Relaxed structures: amorphous Al0.5B0.5O0.6N0.6 on GaN

The learned potential PET-MAD made the insulator by melting and quenching. DFT then relaxed each cell, the stacks only partly.

A periodic stack with two interfaces, and hydrogen caps where the channel is cut (Al34B34Ga120H18N164O45), relaxed in r2SCAN:
415
Lattice="9.5674 5.5237 0 -9.5674 5.5237 0 0 0 46.7971" pbc="T T T"
Ga -0.083 5.454 0.029
Ga -3.267 5.603 0.032
Ga -6.435 5.55 0.138
Ga -1.573 8.293 0.098
Ga 6.37 5.492 0.157
N 0.072 7.356 0.476
N -0.143 1.882 0.641
N 3.142 1.901 0.578
N -8.04 4.646 0.649
N 1.567 4.603 0.554
N 3.277 7.372 0.575
N -4.819 4.636 0.661
N -1.7 4.626 0.67
N 4.769 4.573 0.693
N -3.205 7.421 0.683
N -1.562 10.106 0.68
N 6.345 7.284 0.781
Ga 1.601 4.6 2.546
Ga 3.214 7.361 2.539
Ga -0.028 1.846 2.569
Ga 3.183 1.862 2.573
Ga -4.783 4.597 2.604
Ga -1.613 4.596 2.606
Ga 4.778 4.597 2.608
Ga 7.984 4.61 2.614
Ga -3.199 7.372 2.617
Ga 0.021 7.363 2.562
Ga 1.574 10.131 2.595
Ga 6.377 7.361 2.655
N 0 0 3.237
N -4.784 2.762 3.237
N -1.595 2.762 3.237
N 1.595 2.762 3.237
N 4.784 2.762 3.237
N -6.378 5.524 3.237
N -3.189 5.524 3.237
N 0 5.524 3.237
N 3.189 5.524 3.237
N 6.378 5.524 3.237
N -1.595 8.286 3.237
N 1.595 8.286 3.237
Ga 0 0 5.194
Ga -4.784 2.762 5.194
Ga -1.595 2.762 5.194
Ga 1.595 2.762 5.194
Ga 4.784 2.762 5.194
Ga -6.378 5.524 5.194
Ga -3.189 5.524 5.194
Ga 0 5.524 5.194
Ga 3.189 5.524 5.194
Ga 6.378 5.524 5.194
Ga -1.595 8.286 5.194
Ga 1.595 8.286 5.194
N -3.189 1.841 5.835
N 0 1.841 5.835
N 3.189 1.841 5.835
N -7.973 4.603 5.835
N -4.784 4.603 5.835
N -1.595 4.603 5.835
N 1.595 4.603 5.835
N 4.784 4.603 5.835
N 7.973 4.603 5.835
N -3.189 7.365 5.835
N 0 7.365 5.835
N 3.189 7.365 5.835
Ga -3.189 1.841 7.792
Ga 0 1.841 7.792
Ga 3.189 1.841 7.792
Ga -7.973 4.603 7.792
Ga -4.784 4.603 7.792
Ga -1.595 4.603 7.792
Ga 1.595 4.603 7.792
Ga 4.784 4.603 7.792
Ga 7.973 4.603 7.792
Ga -3.189 7.365 7.792
Ga 0 7.365 7.792
Ga 3.189 7.365 7.792
N 0 0 8.432
N -4.784 2.762 8.432
N -1.595 2.762 8.432
N 1.595 2.762 8.432
N 4.784 2.762 8.432
N -6.378 5.524 8.432
N -3.189 5.524 8.432
N 0 5.524 8.432
N 3.189 5.524 8.432
N 6.378 5.524 8.432
N -1.595 8.286 8.432
N 1.595 8.286 8.432
Ga 0 0 10.389
Ga -4.784 2.762 10.389
Ga -1.595 2.762 10.389
Ga 1.595 2.762 10.389
Ga 4.784 2.762 10.389
Ga -6.378 5.524 10.389
Ga -3.189 5.524 10.389
Ga 0 5.524 10.389
Ga 3.189 5.524 10.389
Ga 6.378 5.524 10.389
Ga -1.595 8.286 10.389
Ga 1.595 8.286 10.389
N -3.189 1.841 11.029
N 0 1.841 11.029
N 3.189 1.841 11.029
N -7.973 4.603 11.029
N -4.784 4.603 11.029
N -1.595 4.603 11.029
N 1.595 4.603 11.029
N 4.784 4.603 11.029
N 7.973 4.603 11.029
N -3.189 7.365 11.029
N 0 7.365 11.029
N 3.189 7.365 11.029
H -3.189 1.841 12.049
H 0 1.841 12.049
H 3.189 1.841 12.049
H -7.973 4.603 12.049
H -1.595 4.603 12.049
H 4.784 4.603 12.049
H -3.189 7.365 12.049
H 0 7.365 12.049
H 3.189 7.365 12.049
H -3.189 1.841 16.009
H 0 1.841 16.009
H 3.189 1.841 16.009
H -7.973 4.603 16.009
H -1.595 4.603 16.009
H 4.784 4.603 16.009
H -3.189 7.365 16.009
H 0 7.365 16.009
H 3.189 7.365 16.009
N -3.189 1.841 17.029
N 0 1.841 17.029
N 3.189 1.841 17.029
N -7.973 4.603 17.029
N -4.784 4.603 17.029
N -1.595 4.603 17.029
N 1.595 4.603 17.029
N 4.784 4.603 17.029
N 7.973 4.603 17.029
N -3.189 7.365 17.029
N 0 7.365 17.029
N 3.189 7.365 17.029
Ga 0 0 17.669
Ga -4.784 2.762 17.669
Ga -1.595 2.762 17.669
Ga 1.595 2.762 17.669
Ga 4.784 2.762 17.669
Ga -6.378 5.524 17.669
Ga -3.189 5.524 17.669
Ga 0 5.524 17.669
Ga 3.189 5.524 17.669
Ga 6.378 5.524 17.669
Ga -1.595 8.286 17.669
Ga 1.595 8.286 17.669
N 0 0 19.626
N -4.784 2.762 19.626
N -1.595 2.762 19.626
N 1.595 2.762 19.626
N 4.784 2.762 19.626
N -6.378 5.524 19.626
N -3.189 5.524 19.626
N 0 5.524 19.626
N 3.189 5.524 19.626
N 6.378 5.524 19.626
N -1.595 8.286 19.626
N 1.595 8.286 19.626
Ga -3.189 1.841 20.266
Ga 0 1.841 20.266
Ga 3.189 1.841 20.266
Ga -7.973 4.603 20.266
Ga -4.784 4.603 20.266
Ga -1.595 4.603 20.266
Ga 1.595 4.603 20.266
Ga 4.784 4.603 20.266
Ga 7.973 4.603 20.266
Ga -3.189 7.365 20.266
Ga 0 7.365 20.266
Ga 3.189 7.365 20.266
N -3.189 1.841 22.223
N 0 1.841 22.223
N 3.189 1.841 22.223
N -7.973 4.603 22.223
N -4.784 4.603 22.223
N -1.595 4.603 22.223
N 1.595 4.603 22.223
N 4.784 4.603 22.223
N 7.973 4.603 22.223
N -3.189 7.365 22.223
N 0 7.365 22.223
N 3.189 7.365 22.223
Ga 0 0 22.863
Ga -4.784 2.762 22.863
Ga -1.595 2.762 22.863
Ga 1.595 2.762 22.863
Ga 4.784 2.762 22.863
Ga -6.378 5.524 22.863
Ga -3.189 5.524 22.863
Ga 0 5.524 22.863
Ga 3.189 5.524 22.863
Ga 6.378 5.524 22.863
Ga -1.595 8.286 22.863
Ga 1.595 8.286 22.863
N 0 0 24.82
N -4.784 2.762 24.82
N -1.595 2.762 24.82
N 1.595 2.762 24.82
N 4.784 2.762 24.82
N -6.378 5.524 24.82
N -3.189 5.524 24.82
N 0 5.524 24.82
N 3.189 5.524 24.82
N 6.378 5.524 24.82
N -1.595 8.286 24.82
N 1.595 8.286 24.82
Ga 0.03 1.857 25.45
Ga 7.964 4.606 25.436
Ga 3.205 7.372 25.44
Ga 6.37 7.364 25.441
Ga -7.963 4.6 25.453
Ga -4.808 4.612 25.494
Ga -1.594 4.607 25.502
Ga 1.591 4.599 25.474
Ga 4.785 4.594 25.465
Ga -6.375 7.346 25.509
Ga -3.177 7.367 25.455
Ga 0.004 7.359 25.482
N -3.186 1.85 27.361
N 0.139 1.888 27.419
N 1.603 4.605 27.408
N 4.785 4.552 27.407
N 7.967 4.649 27.372
N 0.037 7.338 27.426
N -3.106 7.354 27.39
N 3.269 7.403 27.363
N 1.561 10.107 27.41
N -4.861 4.648 27.468
N -1.612 4.577 27.545
N -6.33 7.283 27.468
Ga -0.013 0.031 27.86
Ga -1.561 2.673 27.976
Ga -4.71 2.814 28.047
Ga -3.244 5.546 28.017
Ga 3.198 5.541 27.958
Ga -4.735 8.231 28.035
Ga 1.636 8.255 27.984
Ga 6.355 5.517 28.06
Ga -1.534 8.322 28.075
Ga 1.771 2.821 28.173
Ga 0.036 5.511 28.159
Ga -6.507 5.494 28.307
O -1.341 1.741 29.605
O 3.33 5.858 29.729
O -4.273 8.117 29.808
O 2.191 8.286 29.775
O -1.257 8.687 29.786
O 2.437 3.069 29.864
O -4.066 3.37 29.869
O 0.274 5.656 29.931
N 6.246 5.731 29.908
O -3.791 5.782 29.977
N -7.156 5.211 30.163
B 7.207 6.608 30.419
B -4.062 4.573 30.649
B -3.801 7.152 30.611
B 2.209 9.404 30.66
Al 4.668 5.306 30.78
Al 2.579 6.92 30.978
B 3.064 2.889 31.117
B -7.597 6.319 31.103
Al -0.505 2.322 31.206
B 0.427 5.218 31.244
O 0.628 0.983 31.255
Al -1.806 8.722 31.389
Al -3.896 2.515 31.61
N -2.235 1.693 31.74
N -0.08 3.973 31.746
N 3.817 3.999 31.73
N 4.31 6.862 31.849
N -6.646 7.161 31.804
N -3.156 7.385 31.852
O 2.174 8.895 31.941
N -4.144 4.279 32.014
N 1.232 6.207 32.08
N 6.96 4.563 32.657
N -0.548 8.747 32.683
Al 0.975 7.94 32.941
B 3.808 4.215 33.16
B 4.426 6.442 33.227
B -4.788 4.566 33.284
Al -3.583 8.679 33.269
B -1.263 9.782 33.272
Al -2.91 6.254 33.357
Al 7.275 6.424 33.493
Al -0.555 3.96 33.572
Al -6.161 7.012 33.589
O -4.709 5.905 33.686
O -1.693 5.207 33.775
N 3.577 5.481 33.816
Al 1.785 5.626 33.808
N 4.258 3.122 34.008
O 5.549 6.9 33.975
O -5.303 3.654 34.091
N -1.194 2.351 34.305
N 8.632 5.206 34.306
O 1.029 4.173 34.449
O -2.657 7.679 34.419
O 1.371 7.215 34.552
Al 0.184 1.143 34.703
N -7.551 6.539 34.701
Al 4.942 8.135 35.32
B 4.546 3.277 35.495
B -1.726 3.054 35.6
B -0.767 10.371 35.737
B -7.05 5.858 35.802
O -3.064 3.025 35.88
Al -1.653 7.535 35.909
O 4.876 4.486 36.024
O -5.012 7.648 36.139
O -0.266 0.553 36.341
N -0.841 3.798 36.4
Al 0.952 3.864 36.354
Al 1.353 6.928 36.394
N -0.946 9.163 36.371
O -0.34 6.441 36.533
N 3.692 7.464 36.48
O 2.087 5.213 36.601
N -6.617 5.164 36.791
Al 3.825 5.646 36.756
O -2.703 6.527 36.92
Al -1.553 5.222 37.364
O 1.348 2.514 37.738
Al -4.169 7.307 37.668
B 3.151 8.142 37.669
B -5.711 4.973 37.865
Al -0.042 1.19 38.001
N 1.753 7.826 37.951
Al -1.132 9.364 38.19
O -2.836 8.834 38.26
N -4.745 5.782 38.45
O 4.365 5.574 38.482
O -1.357 2.075 38.636
O 4.281 2.963 38.613
N -5.719 3.548 38.577
O -0.222 10.702 38.815
Al 2.585 3.023 38.983
Al 5.473 4.21 39.039
N -2.048 4.519 39.042
B -2.06 3.049 39.196
B 1.168 8.219 39.164
Al -4.064 4.4 39.447
O -0.297 8.089 39.432
N 2.317 4.757 39.603
B 3.381 5.67 39.567
B -6.288 3.728 39.949
N 1.907 8.84 40.218
N -3.029 2.838 40.312
N 6.257 5.039 40.518
N 3.87 6.558 40.594
Al 5.709 6.787 40.698
B -0.824 8.314 40.749
N 2.532 2.286 40.845
N -5.433 4.403 40.845
O -4.468 7.733 41.032
Al -2.002 4.351 41.092
B -3.141 7.234 41.131
N -2.216 8.326 41.072
Al 1.834 4.246 41.25
O -2.816 5.944 41.336
B 6.77 4.148 41.438
B -5.722 7.343 41.361
B 1.225 9.298 41.373
N -0.076 3.973 41.569
O 0.016 8.714 41.735
B 3.832 6.179 41.938
Al -7.766 6.488 41.983
O -7.938 4.792 42.143
B -0.057 2.789 42.157
B -5.617 4.874 42.154
N 2.988 5.139 42.496
N -5.87 6.374 42.48
N 0.195 1.597 42.739
O 5.017 6.775 42.659
O -2.586 3.743 42.815
O 6.72 4.424 42.88
Al -4.051 2.813 43.43
N -5.399 4.084 43.386
B 2.702 5.149 43.906
Al 5.213 4.61 44.114
Al -5.018 6.449 44.115
B 0.229 1.43 44.231
Al 7.904 4.64 44.241
O 1.366 5.002 44.284
Al -2.378 4.513 44.368
B -6.329 4.226 44.474
B 0.538 3.993 44.594
N -4.394 8.234 44.72
N -0.269 0.208 44.818
N -3.206 6.122 44.834
B -3.064 7.597 44.782
N 0.859 2.61 44.88
N 3.692 5.293 44.884
O -1.867 8.352 44.944
O -0.706 4.546 45.013
O 6.506 5.296 45.132
O -6.304 5.558 45.061
O 2.529 8.768 45.059
N -3.319 3.105 45.243
Ga -0.061 0.067 46.717
Ga 1.46 2.725 46.721
Ga -4.627 2.797 46.714
Ga -1.827 2.767 46.719
Ga 4.766 2.812 46.731
Ga 3.242 5.512 46.682
Ga 1.751 8.366 46.721

A periodic stack with two interfaces, and hydrogen caps where the channel is cut (Al34B34Ga120H18N164O45), relaxed in r2SCAN:
415
Lattice="9.5674 5.5237 0 -9.5674 5.5237 0 0 0 48.1912" pbc="T T T"
Ga -1.563 2.757 0.078
Ga 1.62 2.761 0.129
Ga -6.425 5.511 0.084
Ga -0.012 0.042 0.165
Ga -1.551 8.27 0.295
N 4.783 4.659 0.54
N 3.203 7.401 0.533
N -4.798 4.616 0.617
N -1.652 4.627 0.611
N 0.037 7.327 0.636
N -3.189 7.361 0.584
N -3.149 1.829 0.68
N 1.608 4.61 0.66
N -6.341 7.36 0.68
N -1.586 10.105 0.706
N 1.574 10.116 0.677
N 0.007 1.869 0.796
Ga 4.778 4.623 2.538
Ga 3.194 7.371 2.52
Ga -3.186 1.84 2.595
Ga -4.782 4.597 2.577
Ga -1.604 4.608 2.579
Ga 1.601 4.609 2.593
Ga 7.967 4.616 2.647
Ga -6.375 7.363 2.616
Ga -3.204 7.353 2.602
Ga 0.028 7.352 2.603
Ga 1.595 10.115 2.612
Ga -0.002 1.851 2.676
N 0 0 3.237
N -4.784 2.762 3.237
N -1.595 2.762 3.237
N 1.595 2.762 3.237
N 4.784 2.762 3.237
N -6.378 5.524 3.237
N -3.189 5.524 3.237
N 0 5.524 3.237
N 3.189 5.524 3.237
N 6.378 5.524 3.237
N -1.595 8.286 3.237
N 1.595 8.286 3.237
Ga 0 0 5.194
Ga -4.784 2.762 5.194
Ga -1.595 2.762 5.194
Ga 1.595 2.762 5.194
Ga 4.784 2.762 5.194
Ga -6.378 5.524 5.194
Ga -3.189 5.524 5.194
Ga 0 5.524 5.194
Ga 3.189 5.524 5.194
Ga 6.378 5.524 5.194
Ga -1.595 8.286 5.194
Ga 1.595 8.286 5.194
N -3.189 1.841 5.834
N 0 1.841 5.834
N 3.189 1.841 5.834
N -7.973 4.603 5.834
N -4.784 4.603 5.834
N -1.595 4.603 5.834
N 1.595 4.603 5.834
N 4.784 4.603 5.834
N 7.973 4.603 5.834
N -3.189 7.365 5.834
N 0 7.365 5.834
N 3.189 7.365 5.834
Ga -3.189 1.841 7.791
Ga 0 1.841 7.791
Ga 3.189 1.841 7.791
Ga -7.973 4.603 7.791
Ga -4.784 4.603 7.791
Ga -1.595 4.603 7.791
Ga 1.595 4.603 7.791
Ga 4.784 4.603 7.791
Ga 7.973 4.603 7.791
Ga -3.189 7.365 7.791
Ga 0 7.365 7.791
Ga 3.189 7.365 7.791
N 0 0 8.432
N -4.784 2.762 8.432
N -1.595 2.762 8.432
N 1.595 2.762 8.432
N 4.784 2.762 8.432
N -6.378 5.524 8.432
N -3.189 5.524 8.432
N 0 5.524 8.432
N 3.189 5.524 8.432
N 6.378 5.524 8.432
N -1.595 8.286 8.432
N 1.595 8.286 8.432
Ga 0 0 10.389
Ga -4.784 2.762 10.389
Ga -1.595 2.762 10.389
Ga 1.595 2.762 10.389
Ga 4.784 2.762 10.389
Ga -6.378 5.524 10.389
Ga -3.189 5.524 10.389
Ga 0 5.524 10.389
Ga 3.189 5.524 10.389
Ga 6.378 5.524 10.389
Ga -1.595 8.286 10.389
Ga 1.595 8.286 10.389
N -3.189 1.841 11.029
N 0 1.841 11.029
N 3.189 1.841 11.029
N -7.973 4.603 11.029
N -4.784 4.603 11.029
N -1.595 4.603 11.029
N 1.595 4.603 11.029
N 4.784 4.603 11.029
N 7.973 4.603 11.029
N -3.189 7.365 11.029
N 0 7.365 11.029
N 3.189 7.365 11.029
H -3.189 1.841 12.049
H 0 1.841 12.049
H 3.189 1.841 12.049
H -7.973 4.603 12.049
H -1.595 4.603 12.049
H 4.784 4.603 12.049
H -3.189 7.365 12.049
H 0 7.365 12.049
H 3.189 7.365 12.049
H -3.189 1.841 16.009
H 0 1.841 16.009
H 3.189 1.841 16.009
H -7.973 4.603 16.009
H -1.595 4.603 16.009
H 4.784 4.603 16.009
H -3.189 7.365 16.009
H 0 7.365 16.009
H 3.189 7.365 16.009
N -3.189 1.841 17.029
N 0 1.841 17.029
N 3.189 1.841 17.029
N -7.973 4.603 17.029
N -4.784 4.603 17.029
N -1.595 4.603 17.029
N 1.595 4.603 17.029
N 4.784 4.603 17.029
N 7.973 4.603 17.029
N -3.189 7.365 17.029
N 0 7.365 17.029
N 3.189 7.365 17.029
Ga 0 0 17.669
Ga -4.784 2.762 17.669
Ga -1.595 2.762 17.669
Ga 1.595 2.762 17.669
Ga 4.784 2.762 17.669
Ga -6.378 5.524 17.669
Ga -3.189 5.524 17.669
Ga 0 5.524 17.669
Ga 3.189 5.524 17.669
Ga 6.378 5.524 17.669
Ga -1.595 8.286 17.669
Ga 1.595 8.286 17.669
N 0 0 19.626
N -4.784 2.762 19.626
N -1.595 2.762 19.626
N 1.595 2.762 19.626
N 4.784 2.762 19.626
N -6.378 5.524 19.626
N -3.189 5.524 19.626
N 0 5.524 19.626
N 3.189 5.524 19.626
N 6.378 5.524 19.626
N -1.595 8.286 19.626
N 1.595 8.286 19.626
Ga -3.189 1.841 20.266
Ga 0 1.841 20.266
Ga 3.189 1.841 20.266
Ga -7.973 4.603 20.266
Ga -4.784 4.603 20.266
Ga -1.595 4.603 20.266
Ga 1.595 4.603 20.266
Ga 4.784 4.603 20.266
Ga 7.973 4.603 20.266
Ga -3.189 7.365 20.266
Ga 0 7.365 20.266
Ga 3.189 7.365 20.266
N -3.189 1.841 22.223
N 0 1.841 22.223
N 3.189 1.841 22.223
N -7.973 4.603 22.223
N -4.784 4.603 22.223
N -1.595 4.603 22.223
N 1.595 4.603 22.223
N 4.784 4.603 22.223
N 7.973 4.603 22.223
N -3.189 7.365 22.223
N 0 7.365 22.223
N 3.189 7.365 22.223
Ga 0 0 22.863
Ga -4.784 2.762 22.863
Ga -1.595 2.762 22.863
Ga 1.595 2.762 22.863
Ga 4.784 2.762 22.863
Ga -6.378 5.524 22.863
Ga -3.189 5.524 22.863
Ga 0 5.524 22.863
Ga 3.189 5.524 22.863
Ga 6.378 5.524 22.863
Ga -1.595 8.286 22.863
Ga 1.595 8.286 22.863
N 0 0 24.82
N -4.784 2.762 24.82
N -1.595 2.762 24.82
N 1.595 2.762 24.82
N 4.784 2.762 24.82
N -6.378 5.524 24.82
N -3.189 5.524 24.82
N 0 5.524 24.82
N 3.189 5.524 24.82
N 6.378 5.524 24.82
N -1.595 8.286 24.82
N 1.595 8.286 24.82
Ga -4.781 4.591 25.435
Ga 1.587 10.119 25.444
Ga -0.011 1.846 25.46
Ga 3.194 1.849 25.459
Ga -3.189 1.852 25.486
Ga -1.583 4.614 25.505
Ga 1.595 4.601 25.46
Ga 4.785 4.617 25.457
Ga 7.967 4.604 25.48
Ga 3.182 7.348 25.487
Ga -3.186 7.376 25.461
Ga -0.003 7.356 25.479
N -0.054 1.857 27.396
N 1.598 4.549 27.372
N -4.782 4.554 27.366
N 7.964 4.621 27.44
N 4.817 4.661 27.371
N -0.004 7.335 27.43
N 3.149 7.296 27.444
N -6.355 7.359 27.401
N -3.174 7.392 27.391
N 1.569 10.098 27.38
N -3.202 1.899 27.457
N -1.581 4.664 27.499
Ga -6.383 5.487 27.94
Ga 0.006 0.024 28.013
Ga 1.598 2.72 28.007
Ga 4.803 2.829 28.049
Ga -3.245 5.551 27.97
Ga 1.566 8.251 28.039
Ga -1.615 2.811 28.117
Ga 3.194 5.41 28.129
Ga 6.372 5.573 28.073
Ga -1.568 8.294 28.091
Ga 4.718 8.256 28.065
Ga 0.108 5.511 28.16
O 1.325 2.42 29.823
N -6.367 5.305 29.823
O -3.807 5.962 29.78
N 5.017 3.086 29.883
N 3.132 4.839 29.942
O -9.515 5.518 29.885
O 6.659 5.91 29.919
O 4.428 8.117 29.927
O 1.515 8.181 29.947
O -1.445 3.207 29.969
N -1.49 8.346 30.028
N 0.567 5.491 30.084
B -5.106 5.832 30.342
Al -3.156 7.639 30.516
Al 0.243 3.635 30.622
B 4.1 3.896 30.591
Al 8.078 4.804 30.575
Al 2.931 9.03 30.624
B 1.981 5.357 30.703
Al -7.989 6.244 30.732
Al 0.053 7.336 30.82
Al 5.641 7.105 30.985
B -1.792 3.164 31.456
O -5.236 6.314 31.584
N -3.149 3.122 31.835
O -7.874 4.746 31.836
N 4.089 3.877 32.105
N 2.186 5.545 32.106
O 1.77 1.763 32.184
N -0.589 3.195 32.188
B 3.666 5.312 32.203
N 4.645 6.328 32.244
O -3.078 7.208 32.24
N 7.911 5.107 32.283
O 3.197 8.76 32.454
B -4.311 6.544 32.637
N -0.14 7.203 32.6
B -7.101 4.36 32.85
B -3.696 3.74 33.016
Al 2.959 2.668 33.12
O -3.999 5.14 33.21
B 8.717 5.478 33.223
Al 0.38 2.14 33.304
Al 4.115 7.539 33.444
Al 1.184 6.328 33.532
Al -1.691 7.334 33.552
Al 5.306 3.469 33.677
N -5.078 7.267 33.762
N -0.004 0.511 34.135
O -4.25 3.08 34.071
O -6.851 4.951 34.107
N 1.614 3.062 34.387
N -2.565 8.835 34.354
Al -5.188 5.586 34.492
O 3.058 6.573 34.473
O 4.215 4.443 34.652
N -1.968 6.118 34.948
O 0.931 8.775 35.043
B 4.029 5.705 35.086
Al -8.445 4.993 35.158
N 0.528 6.316 35.303
B -2.182 9.55 35.394
B 1.162 3.092 35.629
B -0.791 5.83 35.683
B 0.615 7.672 35.83
O -4.659 5.515 36.128
N 4.827 6.257 36.15
N 7.757 4.789 36.432
Al -2.892 5.725 36.45
O -2.199 2.335 36.494
Al 6.615 6.34 36.589
N 0.642 2.947 36.854
N -8.301 5.407 37.04
N -1.212 5.209 37.121
N 0.243 7.956 37.212
B 4.013 6.239 37.34
Al -1.095 3.307 37.359
Al -0.298 9.752 37.477
N 3.362 2.325 37.642
Al -5.248 6.289 37.632
Al 1.558 1.696 37.788
O 3.25 7.2 37.828
B 3.728 3.576 37.866
N 4.197 4.835 38.123
O -3.571 6.44 38.079
B -7.495 4.805 38.181
Al -0.475 6.568 38.262
O -6.205 5.104 38.386
O 6.265 6.039 38.444
Al 1.739 7.711 38.533
B 5.54 4.865 38.67
O -1.517 2.59 39.11
N 1.375 9.455 39.114
B -2.703 6.48 39.208
O 6.111 3.807 39.304
N 0.966 6.315 39.327
N -1.788 7.584 39.254
B -2.09 8.959 39.29
N -1.083 10.115 39.264
O 1.206 1.446 39.455
Al 7.643 6.383 39.553
O -2.535 5.334 39.902
B 0.296 10.053 39.86
Al -1.524 3.966 40.274
O 0.128 4.309 40.368
B 0.954 5.383 40.36
B 1.334 0.934 40.707
O 3.519 3.887 41.008
O -9.044 5.326 40.961
N 6.903 6.525 41.231
B 3.231 5.251 41.434
B 5.584 6.271 41.393
B 4.249 2.949 41.508
N 1.827 5.551 41.595
N 4.326 6.081 41.622
O 2.117 1.432 41.672
O -1.979 3.689 42.013
N -4.528 7.585 42.031
Al -1.98 2.014 42.574
B 1.096 5.838 42.76
O -0.261 5.925 42.876
Al -1.769 5.131 43.039
O -0.363 1.561 43.092
B -4.461 6.73 43.12
Al 2.208 1.652 43.362
N -3.309 6.022 43.65
B -0.173 0.405 43.773
O -5.673 6.513 43.925
O 2.29 3.237 44.043
O 1.817 6.046 43.995
O 6.537 7.256 44.01
O -8.356 5.705 44.119
N 8.323 5.166 44.38
N 4.827 4.594 44.552
Al 2.911 4.732 44.618
Al 6.43 5.528 44.558
N -1.997 4.415 44.859
B -3.034 5.45 44.921
Al -2.736 2.718 45.448
B 4.848 3.586 45.419
Al -5.327 6.447 45.648
Al 1.215 6.635 45.607
Al -8.157 4.74 45.681
B -0.889 4.326 45.83
B 8.288 5.451 45.793
O -3.708 5.731 46.138
N 1.266 8.447 46.149
O 2.679 5.62 46.248
N -1.008 2.821 46.344
N -0.121 5.433 46.265
N 6.963 5.578 46.33
N -4.944 8.132 46.295
B 0.164 1.886 46.378
O -4.121 2.908 46.421
O -6.593 5.45 46.377
N -0.006 0.367 46.459
O 1.4 2.38 46.541
Ga 1.582 8.327 48.023
Ga -4.71 2.759 48.11
Ga -3.241 5.513 48.108
Ga -0.004 5.473 48.142
Ga 3.142 5.554 48.063
Ga 6.438 5.553 48.103
Ga 4.77 2.806 48.171
